Relaxed structures from a DFT study of S at the Σ7 (321)[-111] symmetric tilt grain boundary in fcc Cu

They can include metastable forms and reference structures, such as a clean host or a free molecule. Learned potentials proposed many of the starting structures, and made any amorphous part.

A slab (200 Cu and 1 S atoms), relaxed in r2SCAN with the first 32 atoms held:
201
Lattice="8.2576 -3.8621 0 8.2576 7.7243 0 0 0 36.37" pbc="T T F"
Cu 4.974 -0.899 16.291
Cu 11.168 -0.899 16.291
Cu 9.103 2.963 16.291
Cu 15.297 2.963 16.291
Cu 6.921 -2.365 17.173
Cu 4.856 1.497 17.173
Cu 11.05 1.497 17.173
Cu 8.985 5.359 17.173
Cu 0.884 0.216 17.443
Cu 7.078 0.216 17.443
Cu 5.014 4.078 17.443
Cu 11.207 4.078 17.443
Cu 2.869 -1.207 17.562
Cu 9.063 -1.207 17.562
Cu 6.998 2.655 17.562
Cu 13.192 2.655 17.562
Cu 5.237 -0.889 18.631
Cu 11.431 -0.889 18.631
Cu 9.366 2.973 18.631
Cu 15.559 2.973 18.631
Cu 3.312 0.571 19.028
Cu 9.506 0.571 19.028
Cu 7.441 4.433 19.028
Cu 13.635 4.433 19.028
Cu 9.502 -2.153 19.629
Cu 7.438 1.709 19.629
Cu 13.631 1.709 19.629
Cu 11.566 5.571 19.629
Cu 7.442 -0.772 19.793
Cu 5.377 3.09 19.793
Cu 11.571 3.09 19.793
Cu 9.506 6.952 19.793
S 7.257 -1.419 5.996
Cu 9.088 -2.817 6.447
Cu 7.035 0.949 6.466
Cu 13.237 0.993 6.5
Cu 11.158 4.892 6.502
Cu 2.856 -0.346 6.895
Cu 9.132 -0.348 6.859
Cu 7 3.433 6.891
Cu 13.161 3.452 6.893
Cu 4.956 -1.719 7.236
Cu 2.892 2.12 7.32
Cu 9.072 2.121 7.321
Cu 7.002 5.949 7.307
Cu 6.979 -3.163 7.721
Cu 4.92 0.748 7.782
Cu 11.129 0.728 7.754
Cu 9.053 4.581 7.752
Cu 4.934 3.177 8.234
Cu 11.108 3.182 8.229
Cu 9.05 7.039 8.201
Cu 6.99 -0.686 8.304
Cu 11.146 5.698 8.743
Cu 9.088 -2.046 8.785
Cu 7.002 1.822 8.751
Cu 13.186 1.829 8.758
Cu 2.881 0.454 9.226
Cu 9.092 0.458 9.221
Cu 7.017 4.318 9.226
Cu 13.209 4.329 9.21
Cu 4.946 -0.925 9.694
Cu 11.153 -0.915 9.697
Cu 9.085 2.947 9.703
Cu 15.277 2.956 9.67
Cu 7.016 -2.315 10.18
Cu 4.954 1.558 10.178
Cu 11.152 1.57 10.181
Cu 9.093 5.424 10.159
Cu 0.823 0.159 10.643
Cu 7.02 0.163 10.642
Cu 4.959 4.03 10.639
Cu 11.155 4.034 10.643
Cu 2.893 -1.207 11.128
Cu 9.087 -1.206 11.136
Cu 7.025 2.654 11.128
Cu 13.222 2.658 11.127
Cu 2.895 1.278 11.595
Cu 9.091 1.28 11.595
Cu 13.216 5.141 11.601
Cu 7.029 5.151 11.583
Cu 4.958 -0.096 12.088
Cu 11.152 -0.091 12.08
Cu 9.089 3.772 12.082
Cu 15.28 3.766 12.084
Cu 7.03 -1.48 12.581
Cu 4.97 2.385 12.574
Cu 11.161 2.388 12.579
Cu 9.093 6.245 12.571
Cu 9.09 -2.878 13.033
Cu 7.027 0.984 13.029
Cu 13.223 0.985 13.027
Cu 11.152 4.85 13.032
Cu 2.893 -0.372 13.524
Cu 9.088 -0.371 13.524
Cu 7.027 3.494 13.516
Cu 13.218 3.489 13.522
Cu 4.969 -1.743 13.967
Cu 2.907 2.119 13.959
Cu 9.099 2.12 13.962
Cu 7.035 5.98 13.964
Cu 7.027 -3.118 14.485
Cu 4.961 0.747 14.483
Cu 11.156 0.745 14.481
Cu 9.09 4.608 14.484
Cu 7.052 -0.682 15.024
Cu 4.988 3.181 15.019
Cu 11.181 3.181 15.022
Cu 9.117 7.042 15.023
Cu 9.083 -2.075 15.37
Cu 7.016 1.79 15.366
Cu 13.21 1.787 15.368
Cu 11.146 5.648 15.373
Cu 2.907 0.519 15.899
Cu 9.1 0.52 15.898
Cu 7.036 4.381 15.898
Cu 13.23 4.38 15.897
Cu 7.445 -3.175 20.477
Cu 5.38 0.687 20.479
Cu 11.573 0.687 20.479
Cu 9.509 4.549 20.479
Cu 5.397 -1.774 20.98
Cu 3.333 2.088 20.98
Cu 9.526 2.089 20.98
Cu 7.462 5.951 20.98
Cu 3.298 -0.412 21.389
Cu 9.491 -0.413 21.389
Cu 7.427 3.45 21.389
Cu 13.62 3.45 21.389
Cu 1.249 0.925 21.917
Cu 7.442 0.926 21.917
Cu 5.378 4.787 21.917
Cu 11.571 4.788 21.917
Cu 7.452 -1.522 22.347
Cu 5.387 2.341 22.348
Cu 11.58 2.341 22.348
Cu 9.516 6.203 22.348
Cu 5.369 -0.141 22.867
Cu 11.562 -0.141 22.867
Cu 9.498 3.721 22.867
Cu 15.691 3.722 22.866
Cu 3.313 1.232 23.336
Cu 9.506 1.233 23.335
Cu 7.441 5.095 23.335
Cu 13.635 5.095 23.336
Cu 3.307 -1.251 23.794
Cu 9.5 -1.251 23.793
Cu 7.435 2.612 23.793
Cu 13.629 2.612 23.793
Cu 1.244 0.122 24.29
Cu 7.438 0.122 24.29
Cu 5.373 3.985 24.29
Cu 11.567 3.985 24.29
Cu 7.437 -2.351 24.763
Cu 5.373 1.511 24.763
Cu 11.566 1.511 24.763
Cu 9.502 5.373 24.763
Cu 5.37 -0.978 25.247
Cu 3.306 2.884 25.247
Cu 9.499 2.884 25.247
Cu 7.435 6.747 25.247
Cu 3.305 0.395 25.724
Cu 9.498 0.394 25.723
Cu 7.433 4.257 25.724
Cu 13.627 4.257 25.724
Cu 9.492 -2.077 26.193
Cu 7.428 1.785 26.192
Cu 13.621 1.785 26.193
Cu 11.557 5.647 26.193
Cu 7.433 -0.692 26.677
Cu 5.368 3.17 26.677
Cu 11.561 3.17 26.677
Cu 9.497 7.032 26.677
Cu 7.427 -3.172 27.141
Cu 5.362 0.69 27.142
Cu 11.556 0.689 27.142
Cu 9.491 4.552 27.141
Cu 5.343 -1.805 27.608
Cu 3.278 2.056 27.608
Cu 9.471 2.057 27.607
Cu 7.407 5.919 27.608
Cu 3.272 -0.462 28.145
Cu 9.465 -0.462 28.144
Cu 7.4 3.4 28.145
Cu 13.594 3.4 28.145
Cu 1.221 0.951 28.614
Cu 7.413 0.951 28.614
Cu 5.349 4.813 28.614
Cu 11.543 4.813 28.614
Cu 7.426 -1.518 29.062
Cu 5.361 2.344 29.062
Cu 11.555 2.344 29.062
Cu 9.49 6.206 29.062
Cu 5.359 -0.148 29.467
Cu 11.552 -0.148 29.467
Cu 9.487 3.714 29.465
Cu 15.681 3.715 29.466
Cu 3.329 1.245 29.864
Cu 9.522 1.246 29.862
Cu 7.457 5.108 29.863
Cu 13.651 5.108 29.863

A slab (199 Cu and 1 S atoms), relaxed in r2SCAN with the first 32 atoms held:
200
Lattice="8.2576 -3.8621 0 8.2576 7.7243 0 0 0 36.37" pbc="T T F"
Cu 4.974 -0.899 16.291
Cu 11.168 -0.899 16.291
Cu 9.103 2.963 16.291
Cu 15.297 2.963 16.291
Cu 6.921 -2.365 17.173
Cu 4.856 1.497 17.173
Cu 11.05 1.497 17.173
Cu 8.985 5.359 17.173
Cu 0.884 0.216 17.443
Cu 7.078 0.216 17.443
Cu 5.014 4.078 17.443
Cu 11.207 4.078 17.443
Cu 2.869 -1.207 17.562
Cu 9.063 -1.207 17.562
Cu 6.998 2.655 17.562
Cu 13.192 2.655 17.562
Cu 5.237 -0.889 18.631
Cu 11.431 -0.889 18.631
Cu 9.366 2.973 18.631
Cu 15.559 2.973 18.631
Cu 3.312 0.571 19.028
Cu 9.506 0.571 19.028
Cu 7.441 4.433 19.028
Cu 13.635 4.433 19.028
Cu 9.502 -2.153 19.629
Cu 7.438 1.709 19.629
Cu 13.631 1.709 19.629
Cu 11.566 5.571 19.629
Cu 7.442 -0.772 19.793
Cu 5.377 3.09 19.793
Cu 11.571 3.09 19.793
Cu 9.506 6.952 19.793
Cu 9.113 -2.841 6.508
Cu 7.049 1.021 6.507
Cu 13.242 1.02 6.508
Cu 11.177 4.882 6.509
Cu 2.887 -0.375 6.901
Cu 9.08 -0.374 6.9
Cu 7.015 3.488 6.9
Cu 13.208 3.487 6.901
Cu 4.951 -1.746 7.31
Cu 2.887 2.117 7.31
Cu 9.08 2.117 7.31
Cu 7.016 5.978 7.31
Cu 7.004 -3.14 7.754
Cu 4.94 0.723 7.753
Cu 11.133 0.723 7.754
Cu 9.068 4.585 7.754
Cu 6.991 -0.69 8.22
Cu 4.927 3.172 8.222
Cu 11.12 3.171 8.222
Cu 9.055 7.034 8.222
Cu 9.062 -2.032 8.763
Cu 6.997 1.83 8.762
Cu 13.19 1.83 8.763
Cu 11.126 5.692 8.763
Cu 2.887 0.459 9.226
Cu 9.08 0.46 9.225
Cu 7.016 4.321 9.225
Cu 13.209 4.321 9.226
Cu 4.956 -0.92 9.695
Cu 11.15 -0.92 9.695
Cu 9.085 2.942 9.695
Cu 15.278 2.942 9.695
Cu 7.017 -2.303 10.171
Cu 4.953 1.559 10.171
Cu 11.146 1.559 10.172
Cu 9.082 5.421 10.172
Cu 0.828 0.165 10.643
Cu 7.022 0.165 10.642
Cu 4.957 4.027 10.642
Cu 11.15 4.027 10.642
Cu 2.896 -1.21 11.131
Cu 9.09 -1.209 11.129
Cu 7.025 2.653 11.13
Cu 13.218 2.653 11.13
Cu 2.896 1.278 11.597
Cu 9.09 1.277 11.597
Cu 7.025 5.14 11.597
Cu 13.219 5.14 11.598
Cu 4.96 -0.095 12.08
Cu 11.153 -0.094 12.081
Cu 9.088 3.768 12.08
Cu 15.282 3.768 12.079
Cu 7.032 -1.478 12.573
Cu 4.967 2.383 12.573
Cu 11.16 2.384 12.573
Cu 9.096 6.246 12.573
Cu 9.091 -2.877 13.034
Cu 7.027 0.985 13.033
Cu 13.22 0.985 13.033
Cu 11.155 4.847 13.034
Cu 2.896 -0.372 13.524
Cu 9.09 -0.373 13.523
Cu 7.025 3.49 13.523
Cu 13.218 3.489 13.524
Cu 4.97 -1.743 13.963
Cu 2.906 2.119 13.963
Cu 9.1 2.119 13.963
Cu 7.035 5.982 13.962
Cu 7.026 -3.118 14.48
Cu 4.962 0.744 14.481
Cu 11.155 0.744 14.481
Cu 9.091 4.606 14.481
Cu 7.052 -0.683 15.02
Cu 4.987 3.179 15.02
Cu 11.181 3.178 15.021
Cu 9.116 7.041 15.02
Cu 9.081 -2.076 15.371
Cu 7.017 1.786 15.37
Cu 13.21 1.785 15.37
Cu 11.146 5.647 15.371
Cu 2.907 0.519 15.899
Cu 9.1 0.518 15.897
Cu 7.036 4.381 15.896
Cu 13.23 4.381 15.898
Cu 7.445 -3.174 20.479
Cu 5.379 0.687 20.474
Cu 11.573 0.686 20.478
Cu 9.508 4.549 20.483
Cu 5.397 -1.771 20.979
Cu 3.332 2.087 20.978
Cu 9.526 2.088 20.978
Cu 7.463 5.952 20.98
Cu 3.298 -0.411 21.387
Cu 9.492 -0.414 21.387
Cu 7.426 3.45 21.388
Cu 13.622 3.451 21.389
Cu 1.25 0.923 21.915
Cu 7.441 0.923 21.914
Cu 5.379 4.787 21.916
Cu 11.571 4.787 21.917
Cu 7.452 -1.523 22.348
Cu 5.385 2.337 22.344
Cu 11.58 2.339 22.348
Cu 9.518 6.203 22.355
Cu 5.368 -0.14 22.868
Cu 11.563 -0.144 22.866
Cu 9.499 3.716 22.873
Cu 15.695 3.72 22.871
Cu 3.311 1.23 23.34
Cu 9.505 1.229 23.331
Cu 7.445 5.094 23.332
Cu 13.636 5.097 23.33
Cu 9.5 -1.253 23.792
Cu 3.309 -1.248 23.794
Cu 7.435 2.607 23.789
Cu 13.629 2.612 23.789
Cu 1.251 0.13 24.303
Cu 7.439 0.121 24.291
Cu 5.373 3.981 24.282
Cu 11.568 3.985 24.289
Cu 7.443 -2.347 24.764
Cu 5.375 1.511 24.763
Cu 11.565 1.511 24.759
Cu 9.503 5.371 24.765
Cu 5.377 -0.974 25.246
Cu 3.302 2.879 25.245
Cu 7.436 6.746 25.244
Cu 9.499 2.877 25.255
Cu 3.319 0.401 25.738
Cu 9.5 0.389 25.722
Cu 7.434 4.257 25.711
Cu 13.632 4.263 25.712
Cu 9.493 -2.065 26.213
Cu 7.431 1.781 26.198
Cu 13.625 1.784 26.183
Cu 11.555 5.649 26.182
Cu 7.441 -0.688 26.693
Cu 5.362 3.164 26.664
Cu 11.566 3.166 26.674
Cu 9.5 7.027 26.674
Cu 7.426 -3.181 27.135
Cu 11.57 0.679 27.125
Cu 5.386 0.691 27.16
Cu 9.491 4.535 27.152
Cu 5.333 -1.808 27.6
Cu 9.475 2.034 27.6
Cu 3.275 2.065 27.62
Cu 7.415 5.921 27.6
Cu 3.266 -0.468 28.142
Cu 7.382 3.419 28.102
Cu 13.594 3.396 28.134
Cu 9.452 -0.455 28.184
Cu 1.216 0.935 28.615
Cu 5.353 4.809 28.595
Cu 11.531 4.812 28.598
Cu 7.428 0.974 28.665
Cu 7.387 -1.556 29.037
Cu 5.347 2.36 29.063
Cu 11.597 2.366 29.069
Cu 9.485 6.173 29.066
Cu 5.358 -0.155 29.465
Cu 11.55 -0.146 29.506
Cu 9.459 3.673 29.492
Cu 15.674 3.703 29.466
Cu 3.331 1.233 29.86
S 9.738 1.301 29.897
Cu 7.444 5.096 29.853
Cu 13.621 5.092 29.86

A slab (200 Cu and 1 S atoms), relaxed in r2SCAN with the first 32 atoms held:
201
Lattice="8.2576 -3.8621 0 8.2576 7.7243 0 0 0 36.37" pbc="T T F"
Cu 4.974 -0.899 16.291
Cu 11.168 -0.899 16.291
Cu 9.103 2.963 16.291
Cu 15.297 2.963 16.291
Cu 6.921 -2.365 17.173
Cu 4.856 1.497 17.173
Cu 11.05 1.497 17.173
Cu 8.985 5.359 17.173
Cu 0.884 0.216 17.443
Cu 7.078 0.216 17.443
Cu 5.014 4.078 17.443
Cu 11.207 4.078 17.443
Cu 2.869 -1.207 17.562
Cu 9.063 -1.207 17.562
Cu 6.998 2.655 17.562
Cu 13.192 2.655 17.562
Cu 5.237 -0.889 18.631
Cu 11.431 -0.889 18.631
Cu 9.366 2.973 18.631
Cu 15.559 2.973 18.631
Cu 3.312 0.571 19.028
Cu 9.506 0.571 19.028
Cu 7.441 4.433 19.028
Cu 13.635 4.433 19.028
Cu 9.502 -2.153 19.629
Cu 7.438 1.709 19.629
Cu 13.631 1.709 19.629
Cu 11.566 5.571 19.629
Cu 7.442 -0.772 19.793
Cu 5.377 3.09 19.793
Cu 11.571 3.09 19.793
Cu 9.506 6.952 19.793
S 11.216 -0.104 5.744
Cu 13.15 0.956 6.423
Cu 9.098 -2.871 6.504
Cu 7.054 1.041 6.497
Cu 11.174 4.869 6.513
Cu 9.122 -0.335 6.796
Cu 2.889 -0.412 6.902
Cu 7.003 3.499 6.9
Cu 13.198 3.47 6.908
Cu 2.955 2.057 7.229
Cu 4.96 -1.769 7.311
Cu 9.058 2.166 7.331
Cu 6.961 5.947 7.296
Cu 7.007 -3.156 7.75
Cu 4.966 0.685 7.768
Cu 11.115 0.796 7.834
Cu 9.064 4.606 7.757
Cu 7.044 -0.705 8.167
Cu 9.045 7.03 8.218
Cu 4.953 3.167 8.271
Cu 11.122 3.215 8.273
Cu 9.078 -2.021 8.739
Cu 7.003 1.817 8.759
Cu 13.207 1.824 8.757
Cu 11.132 5.696 8.773
Cu 9.065 0.45 9.222
Cu 2.889 0.478 9.196
Cu 7.017 4.318 9.227
Cu 13.221 4.318 9.232
Cu 4.978 -0.929 9.688
Cu 11.145 -0.925 9.689
Cu 9.086 2.94 9.704
Cu 15.287 2.939 9.697
Cu 7.029 -2.305 10.162
Cu 4.953 1.551 10.17
Cu 11.146 1.557 10.177
Cu 9.083 5.423 10.172
Cu 0.837 0.169 10.639
Cu 7.021 0.159 10.64
Cu 4.952 4.029 10.65
Cu 11.158 4.038 10.668
Cu 2.902 -1.197 11.119
Cu 9.09 -1.213 11.131
Cu 7.024 2.647 11.129
Cu 13.223 2.655 11.135
Cu 2.901 1.277 11.595
Cu 9.086 1.273 11.604
Cu 7.024 5.137 11.597
Cu 13.225 5.142 11.602
Cu 4.957 -0.095 12.075
Cu 11.15 -0.098 12.086
Cu 9.091 3.767 12.08
Cu 15.288 3.768 12.078
Cu 7.034 -1.48 12.571
Cu 4.968 2.383 12.574
Cu 11.161 2.38 12.574
Cu 9.1 6.245 12.57
Cu 9.095 -2.879 13.032
Cu 7.023 0.981 13.034
Cu 13.218 0.984 13.035
Cu 11.159 4.854 13.038
Cu 2.897 -0.374 13.524
Cu 9.089 -0.374 13.525
Cu 7.027 3.488 13.522
Cu 13.22 3.489 13.525
Cu 4.973 -1.741 13.961
Cu 2.907 2.118 13.964
Cu 9.096 2.119 13.964
Cu 7.036 5.981 13.959
Cu 7.029 -3.119 14.48
Cu 4.962 0.744 14.483
Cu 11.154 0.745 14.485
Cu 9.091 4.606 14.479
Cu 7.054 -0.685 15.025
Cu 4.989 3.179 15.021
Cu 11.18 3.18 15.018
Cu 9.116 7.041 15.021
Cu 9.083 -2.077 15.371
Cu 7.017 1.785 15.372
Cu 13.211 1.786 15.37
Cu 11.145 5.648 15.375
Cu 2.907 0.518 15.897
Cu 9.1 0.519 15.899
Cu 7.036 4.381 15.898
Cu 13.23 4.382 15.896
Cu 7.445 -3.177 20.478
Cu 5.381 0.686 20.478
Cu 11.574 0.686 20.478
Cu 9.509 4.548 20.478
Cu 5.398 -1.775 20.981
Cu 3.334 2.089 20.98
Cu 9.527 2.087 20.981
Cu 7.462 5.95 20.981
Cu 3.299 -0.412 21.388
Cu 9.492 -0.413 21.389
Cu 7.427 3.449 21.388
Cu 13.621 3.449 21.389
Cu 1.251 0.925 21.917
Cu 7.443 0.925 21.916
Cu 5.379 4.787 21.916
Cu 11.573 4.787 21.917
Cu 7.453 -1.523 22.347
Cu 5.388 2.339 22.348
Cu 11.582 2.339 22.348
Cu 9.518 6.201 22.347
Cu 5.371 -0.142 22.867
Cu 11.564 -0.141 22.867
Cu 9.499 3.72 22.867
Cu 15.693 3.721 22.867
Cu 3.314 1.232 23.335
Cu 9.508 1.231 23.336
Cu 7.443 5.093 23.336
Cu 13.636 5.093 23.336
Cu 3.309 -1.251 23.793
Cu 9.502 -1.251 23.793
Cu 7.437 2.611 23.793
Cu 13.631 2.611 23.793
Cu 1.247 0.121 24.289
Cu 7.44 0.121 24.289
Cu 5.375 3.983 24.289
Cu 11.568 3.983 24.289
Cu 7.44 -2.352 24.763
Cu 5.375 1.51 24.763
Cu 11.569 1.51 24.763
Cu 9.504 5.372 24.762
Cu 5.373 -0.979 25.247
Cu 3.308 2.883 25.247
Cu 9.501 2.882 25.247
Cu 7.437 6.745 25.247
Cu 3.308 0.394 25.723
Cu 9.501 0.393 25.724
Cu 7.436 4.255 25.724
Cu 13.629 4.256 25.724
Cu 9.495 -2.079 26.192
Cu 7.431 1.783 26.192
Cu 13.624 1.784 26.192
Cu 11.559 5.646 26.192
Cu 7.435 -0.694 26.677
Cu 5.371 3.168 26.677
Cu 11.564 3.168 26.677
Cu 9.5 7.031 26.677
Cu 7.429 -3.174 27.142
Cu 5.365 0.688 27.142
Cu 11.558 0.688 27.141
Cu 9.494 4.55 27.141
Cu 5.345 -1.807 27.608
Cu 3.281 2.056 27.608
Cu 9.474 2.056 27.608
Cu 7.41 5.917 27.608
Cu 3.275 -0.464 28.145
Cu 9.468 -0.464 28.145
Cu 7.403 3.398 28.145
Cu 13.597 3.399 28.144
Cu 1.223 0.949 28.614
Cu 7.416 0.949 28.614
Cu 5.352 4.811 28.614
Cu 11.545 4.811 28.614
Cu 7.428 -1.52 29.062
Cu 5.364 2.342 29.062
Cu 11.557 2.342 29.062
Cu 9.493 6.204 29.062
Cu 5.361 -0.149 29.467
Cu 11.554 -0.149 29.467
Cu 9.49 3.713 29.466
Cu 15.683 3.713 29.466
Cu 3.332 1.245 29.863
Cu 9.524 1.244 29.864
Cu 7.46 5.106 29.863
Cu 13.653 5.107 29.863
